Nb6PdGa (P-3)

Nb6PdGa was derived from Nb6PdGa (Pm-3; itself a constructed crystal) by rearranging the Ga and Pd atoms into a pattern of space group P-3.

Method
r2SCAN: meta-GGA DFT (VASP), gave the structure
PBEsol: plane-wave DFT (GPAW), relaxed for itself
MACE-MPA-0: machine-learned potential, relaxed for itself

Computing times, on virtual CPUs of a shared Intel Xeon server
Method | k-points | One run
r2SCAN (VASP) | 5×5×4 | not given
r2SCAN (GPAW) | 5×5×4 | 43 min on 8 CPUs
PBEsol (GPAW) | 5×5×4 | 6.3 min on 8 CPUs
SCAN+rVV10 (VASP) | 5×5×4 | not given
MACE-MPA-0 | n/a | under 1 s on 1 CPU
One run is the wall time to compute the 24-atom cell from scratch, at fixed geometry with those k-points, plus any analysis of its bands, orbitals and charges, which differs between methods.

The density of states is a broadened average over interpolated bands, and can be 20% or more from the value at the Fermi level itself.

Properties
Property | r2SCAN | PBEsol | MACE-MPA-0
Formation energy (eV/atom) | −0.229 | −0.216 | −0.200
Volume per atom (Å³) | 17.18 | 16.78 | 17.49
Bulk modulus (GPa) | n/a | n/a | 148
Density of states within 0.4 eV of E_F (states/eV per atom) | 0.95 | 1.01 | n/a

It has no band gap in r2SCAN, and the states at the Fermi level are mainly Nb d.

Stability
At 0 K, MACE-MPA-0 finds no imaginary vibration at the zone centre.

Structure
data_Nb6PdGa
_symmetry_space_group_name_H-M 'P-3'
_symmetry_Int_Tables_number 147
_cell_length_a 7.312
_cell_length_b 7.312
_cell_length_c 8.906
_cell_angle_alpha 90
_cell_angle_beta 90
_cell_angle_gamma 120
loop_
_atom_site_label
_atom_site_fract_x
_atom_site_fract_y
_atom_site_fract_z
Ga1 0.3333 0.6667 0.1606
Pd1 0 0 0.5
Nb1 0.4067 0.0764 0.0833
Nb2 0.0877 0.4281 0.4125
Nb3 0.2474 0.2541 0.2462
Ga2 0 0 0
Pd2 0.6667 0.3333 0.3308